Relaxed point defects in RaTm2Se4 (Pnma)

Each is one defect in a periodic cell, named by the atoms that it adds and removes. Nearby atoms may have rearranged, and its site needn't be the most stable one. Unless it was free, the lattice is the bulk crystal's, which may come from another functional.

One Se vacancy (Ra12Se47Tm24, charge +2), relaxed in r2SCAN:
83
Lattice="0 -12.4921 0 -12.8793 0 0 0 0 -15.0858" pbc="T T T"
Se -4.878 -11.452 -14.765
Se -4.871 -7.282 -14.764
Se -4.872 -3.128 -14.765
Se -1.052 -11.451 -13.964
Se -1.044 -7.291 -13.89
Se -1.042 -3.118 -13.89
Tm -7.437 -11.451 -13.608
Tm -7.429 -7.275 -13.594
Tm -7.43 -3.134 -13.594
Tm -12.063 -9.381 -13.477
Tm -12.062 -1.026 -13.479
Tm -12.05 -5.203 -13.434
Se -10.216 -11.451 -12.783
Se -10.217 -7.295 -12.778
Se -10.217 -3.115 -12.779
Ra -3.362 -9.358 -12.643
Ra -3.35 -5.207 -12.584
Ra -3.36 -1.054 -12.641
Se -6.762 -9.363 -11.83
Se -6.739 -5.203 -11.812
Se -6.76 -1.046 -11.829
Se -0.26 -9.44 -10.763
Se -0.292 -5.204 -10.786
Se -0.261 -0.968 -10.763
Ra -9.738 -9.33 -10.134
Ra -9.739 -1.082 -10.134
Ra -9.774 -5.204 -10.044
Se -3.91 -11.451 -9.936
Se -3.772 -7.32 -9.83
Se -3.773 -3.093 -9.829
Tm -1.333 -11.45 -9.183
Tm -5.693 -9.327 -9.185
Tm -5.607 -5.206 -9.178
Tm -5.692 -1.083 -9.184
Tm -0.99 -7.296 -9.053
Tm -0.991 -3.111 -9.054
Se -7.604 -11.452 -8.668
Se -7.508 -7.27 -8.684
Se -7.507 -3.141 -8.683
Se -11.297 -7.337 -7.867
Se -11.299 -3.075 -7.865
Se -1.395 -9.473 -7.206
Se -1.529 -5.205 -7.213
Se -1.393 -0.937 -7.207
Se -5.389 -9.377 -6.433
Se -5.39 -5.206 -6.412
Se -5.389 -1.034 -6.433
Tm -11.831 -5.207 -6.088
Tm -7.238 -11.451 -5.906
Tm -7.256 -7.277 -5.91
Tm -7.255 -3.133 -5.91
Tm -11.882 -9.156 -5.812
Tm -11.881 -1.255 -5.811
Se -9.131 -9.389 -5.27
Se -9.131 -1.022 -5.269
Se -9.092 -5.205 -5.221
Ra -3.11 -7.293 -5.071
Ra -3.111 -3.116 -5.072
Ra -3.102 -11.452 -5.038
Se -12.493 -11.451 -4.348
Se -12.593 -7.173 -4.213
Se -12.593 -3.241 -4.215
Se -6.133 -11.452 -3.285
Se -6.133 -7.295 -3.291
Se -6.132 -3.119 -3.291
Ra -9.523 -11.451 -2.47
Ra -9.527 -7.27 -2.45
Ra -9.527 -3.137 -2.449
Se -2.641 -9.372 -2.338
Se -2.668 -5.206 -2.333
Se -2.642 -1.039 -2.339
Tm -0.805 -11.453 -1.641
Tm -0.863 -7.279 -1.559
Tm -0.863 -3.135 -1.56
Tm -5.428 -9.368 -1.525
Tm -5.431 -5.206 -1.527
Tm -5.429 -1.043 -1.526
Se -11.843 -9.357 -1.155
Se -11.843 -1.055 -1.155
Se -11.854 -5.206 -1.103
Se -7.986 -9.364 -0.347
Se -7.99 -5.205 -0.345
Se -7.985 -1.046 -0.348

One Ra vacancy (Ra11Se48Tm24, charge -2), relaxed in r2SCAN:
83
Lattice="0 -12.4921 0 -12.8793 0 0 0 0 -15.0858" pbc="T T T"
Se -4.909 -11.452 -14.723
Se -4.9 -7.28 -14.733
Se -4.901 -3.134 -14.734
Se -1.051 -11.453 -14.003
Se -1.046 -7.274 -13.941
Se -1.044 -3.137 -13.942
Tm -7.463 -11.452 -13.577
Tm -7.455 -7.285 -13.584
Tm -7.455 -3.126 -13.583
Tm -12.084 -9.379 -13.466
Tm -12.082 -1.03 -13.465
Tm -12.066 -5.204 -13.441
Se -10.236 -11.451 -12.763
Se -10.23 -7.293 -12.765
Se -10.23 -3.12 -12.765
Ra -3.334 -9.375 -12.626
Ra -3.344 -5.208 -12.595
Ra -3.335 -1.041 -12.624
Se -6.766 -9.366 -11.817
Se -6.76 -5.205 -11.816
Se -6.766 -1.045 -11.817
Se -0.319 -9.374 -10.83
Se -0.313 -5.207 -10.804
Se -0.318 -1.036 -10.828
Ra -9.789 -9.369 -10.026
Ra -9.789 -5.207 -10.035
Ra -9.788 -1.042 -10.028
Se -3.802 -11.451 -9.918
Se -3.791 -7.291 -9.885
Se -3.791 -3.124 -9.884
Tm -5.627 -9.379 -9.154
Tm -5.615 -5.207 -9.155
Tm -5.625 -1.034 -9.155
Tm -1.048 -11.451 -9.004
Tm -1.013 -7.308 -9.016
Tm -1.011 -3.105 -9.017
Se -7.498 -11.452 -8.678
Se -7.495 -7.274 -8.703
Se -7.493 -3.138 -8.703
Se -11.32 -11.452 -7.909
Se -11.309 -7.277 -7.89
Se -11.308 -3.135 -7.889
Se -1.545 -9.377 -7.223
Se -1.573 -5.206 -7.169
Se -1.543 -1.034 -7.225
Se -5.378 -9.369 -6.427
Se -5.351 -5.206 -6.392
Se -5.378 -1.044 -6.428
Tm -11.888 -9.39 -6.045
Tm -11.879 -5.207 -6.036
Tm -11.888 -1.02 -6.043
Tm -7.136 -11.451 -5.885
Tm -7.218 -7.311 -5.936
Tm -7.219 -3.1 -5.934
Se -9.08 -9.37 -5.258
Se -9.079 -1.04 -5.257
Se -9.082 -5.207 -5.237
Ra -3.082 -7.486 -5.024
Ra -3.081 -2.926 -5.023
Se -12.504 -11.451 -4.281
Se -12.554 -7.297 -4.271
Se -12.553 -3.116 -4.272
Se -6.126 -7.294 -3.265
Se -6.126 -3.122 -3.264
Se -6.175 -11.453 -3.231
Ra -9.543 -11.45 -2.519
Ra -9.536 -7.3 -2.516
Ra -9.536 -3.108 -2.516
Se -2.643 -5.208 -2.343
Se -2.656 -9.331 -2.187
Se -2.656 -1.082 -2.187
Tm -0.873 -11.453 -1.754
Tm -0.815 -7.298 -1.626
Tm -0.817 -3.118 -1.628
Tm -5.423 -9.391 -1.527
Tm -5.408 -5.208 -1.521
Tm -5.423 -1.021 -1.527
Se -11.827 -9.373 -1.142
Se -11.812 -5.207 -1.125
Se -11.829 -1.041 -1.14
Se -7.993 -5.205 -0.361
Se -7.999 -9.364 -0.336
Se -8 -1.048 -0.337

One Tm vacancy (Ra12Se48Tm23, charge -3), relaxed in r2SCAN:
83
Lattice="0 -12.4921 0 -12.8793 0 0 0 0 -15.0858" pbc="T T T"
Se -4.865 -11.451 -14.66
Se -4.87 -7.288 -14.715
Se -4.872 -3.122 -14.718
Se -1.054 -11.451 -13.972
Se -1.051 -7.294 -13.948
Se -1.049 -3.112 -13.949
Tm -7.45 -11.449 -13.575
Tm -7.44 -7.3 -13.59
Tm -7.44 -3.11 -13.589
Tm -12.066 -9.378 -13.469
Tm -12.064 -1.026 -13.468
Tm -12.075 -5.202 -13.447
Se -10.232 -11.449 -12.752
Se -10.235 -7.291 -12.771
Se -10.235 -3.119 -12.771
Ra -3.349 -9.368 -12.558
Ra -3.35 -5.206 -12.586
Ra -3.35 -1.044 -12.556
Se -6.746 -9.343 -11.84
Se -6.765 -5.205 -11.821
Se -6.746 -1.064 -11.843
Se -0.307 -9.376 -10.821
Se -0.325 -5.203 -10.825
Se -0.306 -1.033 -10.821
Ra -9.74 -9.396 -9.993
Ra -9.781 -5.205 -10.034
Ra -9.738 -1.016 -9.995
Se -3.765 -11.449 -9.85
Se -3.798 -7.282 -9.894
Se -3.799 -3.131 -9.893
Tm -5.675 -9.429 -9.088
Tm -1.039 -7.299 -9.053
Tm -5.629 -5.206 -9.145
Tm -1.038 -3.11 -9.052
Tm -5.671 -0.983 -9.093
Tm -0.996 -11.452 -9.018
Se -7.482 -11.452 -8.747
Se -7.51 -7.272 -8.698
Se -7.506 -3.137 -8.694
Se -11.321 -11.451 -7.872
Se -11.35 -7.273 -7.917
Se -11.351 -3.136 -7.918
Se -1.544 -9.36 -7.205
Se -1.551 -5.204 -7.216
Se -1.543 -1.049 -7.203
Se -5.324 -9.236 -6.426
Se -5.421 -5.202 -6.392
Se -5.328 -1.173 -6.427
Tm -11.828 -9.346 -6.007
Tm -11.834 -5.205 -6.038
Tm -11.828 -1.062 -6.007
Tm -7.253 -7.368 -5.91
Tm -7.257 -3.04 -5.904
Se -9.207 -9.194 -5.191
Se -9.09 -5.207 -5.224
Se -9.21 -1.212 -5.189
Ra -3.304 -11.451 -5.135
Ra -3.122 -7.271 -5.067
Ra -3.121 -3.135 -5.068
Se -12.601 -11.451 -4.298
Se -12.621 -7.249 -4.27
Se -12.621 -3.16 -4.272
Se -6.03 -11.449 -3.185
Se -6.118 -7.286 -3.232
Se -6.114 -3.128 -3.23
Ra -9.365 -11.45 -2.792
Ra -9.545 -7.277 -2.512
Ra -9.543 -3.129 -2.513
Se -2.636 -9.373 -2.317
Se -2.649 -5.206 -2.268
Se -2.635 -1.036 -2.317
Tm -0.778 -11.452 -1.679
Tm -0.807 -7.31 -1.64
Tm -0.809 -3.104 -1.642
Tm -5.418 -9.412 -1.501
Tm -5.426 -5.207 -1.494
Tm -5.418 -0.995 -1.504
Se -11.793 -9.384 -1.152
Se -11.795 -1.028 -1.151
Se -11.838 -5.205 -1.124
Se -8.001 -9.381 -0.355
Se -7.998 -1.028 -0.354
Se -7.991 -5.204 -0.338

One Tm vacancy (Ra12Se48Tm23, charge -2, atomic moments summing to 0.6 μB), relaxed in r2SCAN:
83
Lattice="0 -12.4921 0 -12.8793 0 0 0 0 -15.0858" pbc="T T T"
Se -4.872 -11.453 -14.664
Se -4.882 -7.298 -14.708
Se -4.883 -3.113 -14.71
Se -1.044 -11.45 -13.974
Se -1.046 -7.296 -13.949
Se -1.045 -3.111 -13.949
Tm -7.465 -11.451 -13.599
Tm -7.445 -7.3 -13.576
Tm -7.447 -3.109 -13.575
Tm -12.06 -9.376 -13.474
Tm -12.059 -1.029 -13.474
Tm -12.074 -5.202 -13.45
Se -10.23 -7.288 -12.762
Se -10.23 -3.12 -12.762
Se -10.231 -11.45 -12.735
Ra -3.339 -9.373 -12.575
Ra -3.342 -5.206 -12.612
Ra -3.338 -1.039 -12.573
Se -6.767 -9.389 -11.797
Se -6.764 -5.203 -11.815
Se -6.766 -1.02 -11.795
Se -0.313 -9.376 -10.822
Se -0.322 -5.203 -10.823
Se -0.312 -1.034 -10.821
Ra -9.791 -9.361 -9.999
Ra -9.783 -5.203 -10.03
Ra -9.789 -1.046 -9.999
Se -3.759 -11.45 -9.853
Se -3.776 -7.248 -9.906
Se -3.777 -3.159 -9.905
Tm -5.573 -9.331 -9.109
Tm -5.639 -5.202 -9.148
Tm -5.572 -1.073 -9.104
Tm -0.993 -11.451 -9.02
Tm -1.02 -7.294 -9.047
Tm -1.021 -3.115 -9.048
Se -7.383 -11.446 -8.812
Se -7.504 -7.281 -8.699
Se -7.503 -3.123 -8.695
Se -11.303 -11.452 -7.876
Se -11.346 -7.267 -7.907
Se -11.347 -3.14 -7.909
Se -1.554 -9.361 -7.204
Se -1.562 -5.205 -7.212
Se -1.554 -1.048 -7.202
Se -5.383 -9.284 -6.437
Se -5.425 -5.206 -6.395
Se -5.371 -1.127 -6.437
Tm -11.834 -9.343 -6.003
Tm -11.854 -5.203 -6.031
Tm -11.834 -1.064 -6.004
Tm -7.282 -7.348 -5.902
Tm -7.279 -3.057 -5.899
Se -9.209 -9.199 -5.2
Se -9.102 -5.204 -5.228
Se -9.21 -1.213 -5.198
Ra -3.271 -11.451 -5.109
Ra -3.131 -7.28 -5.061
Ra -3.129 -3.127 -5.062
Se -12.603 -11.45 -4.303
Se -12.629 -7.254 -4.274
Se -12.63 -3.155 -4.273
Se -6.03 -11.452 -3.196
Se -6.12 -7.287 -3.235
Se -6.118 -3.132 -3.233
Ra -9.368 -11.453 -2.792
Ra -9.546 -7.277 -2.51
Ra -9.545 -3.131 -2.508
Se -2.639 -9.371 -2.314
Se -2.659 -5.207 -2.268
Se -2.639 -1.04 -2.314
Tm -0.778 -11.454 -1.681
Tm -0.808 -7.308 -1.64
Tm -0.809 -3.106 -1.64
Tm -5.417 -9.415 -1.504
Tm -5.428 -5.207 -1.491
Tm -5.417 -0.996 -1.506
Se -11.794 -9.386 -1.156
Se -11.795 -1.027 -1.154
Se -11.837 -5.206 -1.125
Se -8.001 -9.377 -0.345
Se -7.993 -5.206 -0.315
Se -7.999 -1.036 -0.345

One interstitial Se atom (Ra12Se49Tm24, charge -2), relaxed in r2SCAN:
85
Lattice="0 -12.4921 0 -12.8793 0 0 0 0 -15.0858" pbc="T T T"
Se -4.825 -3.126 -14.872
Se -4.911 -11.423 -14.802
Se -4.91 -7.318 -14.804
Se -1.045 -11.44 -14.002
Se -1.045 -7.299 -13.999
Se -1.05 -3.123 -13.988
Tm -7.519 -11.408 -13.677
Tm -7.517 -7.33 -13.678
Tm -12.09 -9.369 -13.498
Tm -12.061 -5.185 -13.459
Tm -12.059 -1.06 -13.458
Tm -7.19 -3.123 -13.305
Se -10.288 -11.429 -12.826
Se -10.288 -7.308 -12.83
Se -10.202 -3.124 -12.78
Ra -3.327 -5.291 -12.735
Ra -3.327 -0.959 -12.742
Ra -3.362 -9.371 -12.614
Se -6.755 -9.37 -11.884
Se -7.032 -5.519 -11.795
Se -7.038 -0.73 -11.795
Se -5.068 -3.121 -11.287
Se -0.316 -9.37 -10.841
Se -0.369 -5.171 -10.82
Se -0.369 -1.077 -10.821
Ra -9.739 -9.37 -10.083
Ra -9.828 -5.225 -10.042
Ra -9.829 -1.023 -10.04
Se -3.778 -11.472 -9.908
Se -3.779 -7.271 -9.906
Tm -5.592 -5.057 -9.288
Tm -5.592 -1.19 -9.289
Tm -5.645 -9.371 -9.223
Tm -1.018 -11.45 -9.073
Tm -1.019 -7.29 -9.072
Tm -1.011 -3.124 -8.94
Se -7.479 -11.452 -8.706
Se -7.478 -7.288 -8.705
Se -7.602 -3.125 -8.659
Se -3.666 -3.125 -8.544
Se -11.3 -11.426 -7.912
Se -11.3 -7.313 -7.914
Se -11.308 -3.125 -7.846
Se -1.551 -9.371 -7.214
Se -1.438 -5.32 -7.131
Se -1.438 -0.928 -7.132
Se -5.387 -9.369 -6.446
Se -5.453 -5.262 -6.411
Se -5.452 -0.987 -6.412
Tm -11.853 -9.369 -6.064
Tm -7.268 -11.441 -5.965
Tm -7.269 -7.299 -5.964
Tm -11.811 -5.227 -6.016
Tm -11.811 -1.022 -6.016
Tm -7.235 -3.124 -5.931
Se -9.108 -9.37 -5.204
Se -9.075 -5.206 -5.201
Ra -3.119 -3.125 -5.2
Se -9.074 -1.041 -5.2
Ra -3.121 -11.453 -5.085
Ra -3.121 -7.287 -5.085
Se -12.54 -11.431 -4.276
Se -12.54 -7.309 -4.276
Se -12.542 -3.125 -4.281
Se -6.131 -11.445 -3.307
Se -6.133 -7.299 -3.304
Se -6.126 -3.125 -3.307
Ra -9.53 -11.483 -2.51
Ra -9.531 -7.254 -2.51
Se -2.646 -9.37 -2.357
Se -2.648 -5.216 -2.361
Ra -9.504 -3.122 -2.446
Se -2.649 -1.032 -2.359
Tm -0.803 -11.456 -1.673
Tm -0.805 -7.288 -1.671
Tm -0.825 -3.125 -1.683
Tm -5.432 -9.371 -1.57
Tm -5.457 -5.206 -1.551
Tm -5.458 -1.043 -1.55
Se -11.822 -9.37 -1.178
Se -11.834 -5.2 -1.148
Se -11.832 -1.048 -1.147
Se -8.029 -9.37 -0.464
Se -7.965 -5.162 -0.33
Se -7.965 -1.086 -0.329

One interstitial Se atom (Ra12Se49Tm24, charge -1, atomic moments summing to 0.6 μB), relaxed in r2SCAN:
85
Lattice="0 -12.4921 0 -12.8793 0 0 0 0 -15.0858" pbc="T T T"
Se -4.931 -11.421 -14.806
Se -4.93 -7.32 -14.805
Se -4.891 -3.126 -14.817
Se -1.042 -11.428 -13.997
Se -1.042 -7.311 -13.996
Se -1.061 -3.124 -13.986
Tm -7.512 -11.423 -13.649
Tm -7.512 -7.315 -13.649
Tm -12.072 -9.368 -13.49
Tm -12.077 -5.198 -13.47
Tm -7.391 -3.124 -13.518
Tm -12.077 -1.047 -13.47
Se -10.272 -11.441 -12.806
Se -10.272 -7.297 -12.807
Ra -3.331 -5.31 -12.777
Se -10.24 -3.124 -12.799
Ra -3.331 -0.942 -12.781
Ra -3.362 -9.371 -12.619
Se -6.765 -9.369 -11.873
Se -6.95 -5.355 -11.854
Se -6.953 -0.892 -11.854
Se -4.762 -3.123 -11.021
Se -0.318 -9.37 -10.842
Se -0.362 -5.172 -10.826
Se -0.361 -1.076 -10.826
Ra -9.758 -9.37 -10.065
Ra -9.803 -5.219 -10.055
Ra -9.802 -1.028 -10.054
Se -3.783 -11.478 -9.91
Se -3.784 -7.264 -9.909
Tm -5.632 -9.37 -9.218
Tm -5.605 -5.11 -9.224
Tm -5.604 -1.137 -9.225
Tm -1.013 -11.453 -9.074
Tm -1.014 -7.287 -9.074
Tm -0.94 -3.123 -8.966
Se -7.477 -11.456 -8.717
Se -7.477 -7.284 -8.718
Se -7.574 -3.125 -8.658
Se -3.66 -3.125 -8.558
Se -11.305 -11.437 -7.914
Se -11.306 -7.302 -7.915
Se -11.284 -3.124 -7.851
Se -1.554 -9.37 -7.223
Se -1.448 -5.291 -7.14
Se -1.448 -0.957 -7.141
Se -5.39 -9.37 -6.449
Se -5.441 -5.255 -6.385
Se -5.441 -0.993 -6.386
Tm -11.86 -9.37 -6.07
Tm -7.27 -11.439 -5.962
Tm -7.27 -7.301 -5.963
Tm -11.816 -5.228 -6.017
Tm -11.815 -1.019 -6.017
Tm -7.243 -3.124 -5.924
Se -9.11 -9.37 -5.23
Se -9.076 -5.21 -5.211
Se -9.076 -1.037 -5.209
Ra -3.113 -11.446 -5.081
Ra -3.113 -7.294 -5.08
Ra -3.106 -3.124 -5.127
Se -12.552 -11.431 -4.282
Se -12.551 -7.31 -4.282
Se -12.551 -3.124 -4.283
Se -6.143 -11.448 -3.307
Se -6.145 -7.295 -3.306
Se -6.131 -3.126 -3.299
Ra -9.547 -11.461 -2.523
Ra -9.547 -7.276 -2.523
Ra -9.536 -3.123 -2.488
Se -2.657 -9.371 -2.347
Se -2.659 -5.214 -2.341
Se -2.659 -1.034 -2.339
Tm -0.809 -11.45 -1.671
Tm -0.81 -7.295 -1.671
Tm -0.821 -3.126 -1.672
Tm -5.451 -9.37 -1.574
Tm -5.458 -5.21 -1.555
Tm -5.459 -1.041 -1.555
Se -11.828 -9.37 -1.17
Se -11.84 -5.206 -1.153
Se -11.838 -1.044 -1.152
Se -8.034 -9.369 -0.429
Se -8.002 -5.189 -0.374
Se -8.001 -1.059 -0.373

One interstitial Ra atom (Ra13Se48Tm24, charge +2), loosely relaxed in r2SCAN:
85
Lattice="0 -12.4921 0 -12.8793 0 0 0 0 -15.0858" pbc="T T T"
Ra -10.238 -3.121 -15.031
Se -4.89 -11.434 -14.766
Se -4.887 -7.277 -14.765
Se -4.765 -3.106 -14.755
Se -1.122 -7.347 -13.953
Se -1.114 -11.371 -13.95
Se -0.884 -3.108 -13.928
Tm -7.435 -11.409 -13.584
Tm -7.433 -7.297 -13.587
Tm -12.051 -9.358 -13.442
Tm -7.135 -3.105 -13.38
Tm -12.244 -5.42 -13.254
Tm -12.228 -0.808 -13.239
Se -10.225 -11.442 -12.754
Se -10.229 -7.261 -12.763
Ra -3.402 -9.359 -12.578
Ra -3.333 -5.208 -12.583
Ra -3.328 -1.011 -12.584
Se -10.203 -3.092 -12.119
Se -6.77 -9.351 -11.821
Se -6.687 -5.268 -11.793
Se -6.683 -0.942 -11.793
Se -0.314 -9.355 -10.812
Se -0.362 -5.217 -10.741
Se -0.363 -0.997 -10.737
Ra -9.78 -9.35 -10.003
Se -3.77 -11.419 -9.87
Se -3.769 -7.288 -9.875
Se -3.781 -3.108 -9.893
Ra -9.747 -5.27 -9.835
Ra -9.744 -0.944 -9.816
Tm -5.595 -9.351 -9.164
Tm -5.564 -5.221 -9.17
Tm -5.564 -0.993 -9.17
Tm -1.043 -11.387 -9.018
Tm -1.042 -7.32 -9.02
Tm -1.056 -3.109 -9.013
Se -7.418 -3.109 -8.774
Se -7.438 -11.399 -8.681
Se -7.442 -7.302 -8.681
Se -11.371 -11.389 -7.853
Se -11.37 -7.313 -7.853
Se -11.381 -3.11 -7.868
Se -1.582 -9.353 -7.159
Se -1.6 -5.2 -7.199
Se -1.603 -1.015 -7.198
Se -5.361 -9.352 -6.4
Se -5.36 -5.211 -6.418
Se -5.361 -1.004 -6.418
Tm -11.942 -5.217 -6.064
Tm -7.142 -3.108 -6.074
Tm -11.945 -0.998 -6.067
Tm -11.888 -9.353 -5.994
Tm -7.23 -11.397 -5.928
Tm -7.232 -7.308 -5.929
Se -9.084 -5.221 -5.46
Se -9.086 -0.989 -5.473
Se -9.094 -9.351 -5.215
Ra -3.113 -11.437 -5.055
Ra -3.11 -7.27 -5.053
Ra -3.101 -3.107 -5.073
Se -12.586 -11.444 -4.255
Se -12.583 -7.264 -4.255
Se -12.58 -3.106 -4.268
Se -6.155 -11.453 -3.275
Se -6.152 -7.256 -3.274
Se -6.099 -3.108 -3.326
Ra -9.431 -3.093 -3.163
Ra -9.546 -11.441 -2.513
Ra -9.544 -7.26 -2.511
Se -2.718 -9.36 -2.349
Se -2.655 -5.192 -2.333
Se -2.653 -1.024 -2.332
Tm -0.872 -11.369 -1.661
Tm -0.877 -7.351 -1.665
Tm -0.893 -3.108 -1.655
Tm -5.384 -1.014 -1.551
Tm -5.47 -9.354 -1.518
Tm -5.384 -5.2 -1.549
Se -11.94 -5.332 -1.154
Se -11.929 -0.896 -1.152
Se -11.841 -9.354 -1.135
Se -8.032 -9.353 -0.35
Se -7.906 -5.147 -0.34
Se -7.907 -1.069 -0.339

One interstitial Tm atom (Ra12Se48Tm25, charge +3), loosely relaxed in r2SCAN:
85
Lattice="0 -12.4921 0 -12.8793 0 0 0 0 -15.0858" pbc="T T T"
Se -4.794 -11.446 -14.792
Se -4.903 -7.295 -14.759
Se -4.798 -3.14 -14.789
Tm -9.767 -1.054 -14.231
Se -1.211 -11.373 -13.988
Se -1.115 -7.288 -13.981
Se -1.179 -3.183 -13.972
Tm -7.199 -11.271 -13.593
Tm -7.475 -7.297 -13.631
Tm -7.212 -3.33 -13.574
Tm -12.158 -9.288 -13.445
Tm -12.153 -5.287 -13.444
Tm -12.685 -1.004 -13.237
Se -10.33 -11.459 -12.751
Se -10.261 -7.298 -12.782
Se -10.276 -3.159 -12.754
Ra -3.378 -9.323 -12.535
Ra -3.369 -5.254 -12.543
Ra -3.529 -1.051 -12.525
Se -6.958 -1.045 -11.945
Se -6.768 -9.315 -11.804
Se -6.756 -5.287 -11.798
Se -0.337 -9.394 -10.809
Se -0.33 -5.194 -10.808
Se -0.447 -1.051 -10.691
Ra -9.808 -9.359 -9.982
Ra -9.806 -5.239 -9.979
Se -3.845 -11.463 -9.864
Se -3.846 -3.128 -9.865
Ra -9.842 -1.049 -9.912
Se -3.792 -7.295 -9.816
Tm -5.677 -1.049 -9.151
Tm -5.629 -9.366 -9.133
Tm -5.626 -5.226 -9.129
Tm -1.085 -11.415 -8.982
Tm -1.019 -7.295 -9.046
Tm -1.086 -3.179 -8.981
Se -7.512 -11.455 -8.711
Se -7.503 -7.296 -8.687
Se -7.51 -3.137 -8.714
Se -11.373 -11.448 -7.879
Se -11.341 -7.297 -7.874
Se -11.374 -3.145 -7.879
Se -1.566 -9.353 -7.176
Se -1.565 -5.238 -7.174
Se -1.572 -1.051 -7.167
Se -5.391 -9.376 -6.399
Se -5.39 -5.214 -6.397
Se -5.382 -1.049 -6.435
Tm -7.234 -11.46 -5.952
Tm -11.871 -9.37 -6.026
Tm -11.871 -5.222 -6.023
Tm -7.233 -3.13 -5.953
Tm -11.882 -1.051 -6.036
Tm -7.253 -7.296 -5.934
Se -9.087 -9.373 -5.274
Se -9.087 -5.215 -5.273
Se -9.085 -1.049 -5.281
Ra -3.088 -11.446 -5.086
Ra -3.111 -7.294 -5.06
Ra -3.086 -3.144 -5.082
Se -12.552 -7.296 -4.26
Se -12.53 -11.471 -4.241
Se -12.529 -3.119 -4.236
Se -6.063 -11.468 -3.298
Se -6.134 -7.293 -3.285
Se -6.064 -3.123 -3.298
Ra -9.494 -11.403 -2.659
Ra -9.494 -3.184 -2.661
Ra -9.534 -7.293 -2.527
Se -2.48 -1.047 -2.372
Se -2.627 -9.362 -2.335
Se -2.629 -5.224 -2.326
Tm -0.795 -11.351 -1.673
Tm -0.781 -7.293 -1.664
Tm -0.799 -3.233 -1.66
Tm -5.15 -1.051 -1.664
Tm -5.396 -9.347 -1.558
Tm -5.4 -5.239 -1.551
Se -11.792 -9.379 -1.104
Se -11.793 -5.207 -1.105
Se -11.745 -1.046 -0.938
Se -7.702 -1.043 -0.575
Se -7.987 -9.404 -0.375
Se -7.989 -5.188 -0.373

One interstitial Tm atom (Ra12Se48Tm25, charge +2, atomic moments summing to 0.9 μB), loosely relaxed in r2SCAN:
85
Lattice="0 -12.4921 0 -12.8793 0 0 0 0 -15.0858" pbc="T T T"
Se -4.812 -11.453 -14.785
Se -4.893 -7.294 -14.761
Se -4.81 -3.135 -14.785
Tm -9.863 -1.061 -14.14
Se -1.231 -11.3 -14.008
Se -1.099 -7.29 -13.969
Se -1.211 -3.265 -13.995
Tm -7.234 -11.274 -13.579
Tm -7.477 -7.297 -13.635
Tm -7.233 -3.322 -13.57
Tm -12.133 -9.309 -13.449
Tm -12.127 -5.273 -13.448
Tm -12.749 -1.022 -13.317
Se -10.245 -7.296 -12.774
Se -10.255 -11.371 -12.709
Se -10.218 -3.242 -12.704
Ra -3.381 -9.322 -12.542
Ra -3.374 -5.261 -12.547
Ra -3.443 -1.047 -12.55
Se -6.929 -1.046 -11.934
Se -6.757 -9.301 -11.8
Se -6.748 -5.295 -11.798
Se -0.338 -9.383 -10.809
Se -0.335 -5.205 -10.808
Se -0.413 -1.048 -10.68
Ra -9.808 -9.354 -9.987
Ra -9.804 -5.24 -9.982
Se -3.837 -11.464 -9.868
Se -3.837 -3.125 -9.871
Ra -9.853 -1.05 -9.941
Se -3.795 -7.294 -9.811
Tm -5.678 -1.049 -9.178
Tm -5.628 -9.371 -9.139
Tm -5.625 -5.218 -9.137
Tm -1.07 -11.423 -8.995
Tm -1.021 -7.295 -9.044
Tm -1.07 -3.166 -8.996
Se -7.515 -11.454 -8.716
Se -7.498 -7.295 -8.692
Se -7.514 -3.135 -8.716
Se -11.362 -11.449 -7.881
Se -11.343 -7.295 -7.872
Se -11.362 -3.142 -7.88
Se -1.569 -9.355 -7.174
Se -1.568 -5.233 -7.174
Se -1.571 -1.049 -7.167
Se -5.385 -9.378 -6.402
Se -5.384 -5.211 -6.401
Se -5.382 -1.049 -6.447
Tm -7.234 -11.46 -5.955
Tm -11.872 -9.372 -6.031
Tm -11.873 -5.216 -6.029
Tm -7.234 -3.129 -5.955
Tm -11.88 -1.05 -6.039
Tm -7.247 -7.296 -5.935
Se -9.084 -9.371 -5.267
Se -9.084 -5.216 -5.267
Se -9.081 -1.048 -5.277
Ra -3.086 -11.451 -5.073
Ra -3.104 -7.294 -5.056
Ra -3.085 -3.138 -5.071
Se -12.536 -11.466 -4.257
Se -12.549 -7.295 -4.263
Se -12.536 -3.124 -4.252
Se -6.071 -11.46 -3.302
Se -6.126 -7.295 -3.286
Se -6.073 -3.132 -3.301
Ra -9.508 -11.423 -2.63
Ra -9.509 -3.164 -2.631
Ra -9.533 -7.293 -2.521
Se -2.516 -1.048 -2.36
Se -2.626 -9.361 -2.335
Se -2.626 -5.225 -2.329
Tm -0.784 -11.373 -1.66
Tm -0.776 -7.295 -1.65
Tm -0.785 -3.213 -1.652
Tm -5.208 -1.05 -1.641
Tm -5.395 -9.354 -1.546
Tm -5.396 -5.235 -1.543
Se -11.781 -9.377 -1.117
Se -11.783 -5.211 -1.116
Se -11.768 -1.046 -1.008
Se -7.763 -1.048 -0.543
Se -7.988 -9.396 -0.382
Se -7.987 -5.194 -0.38
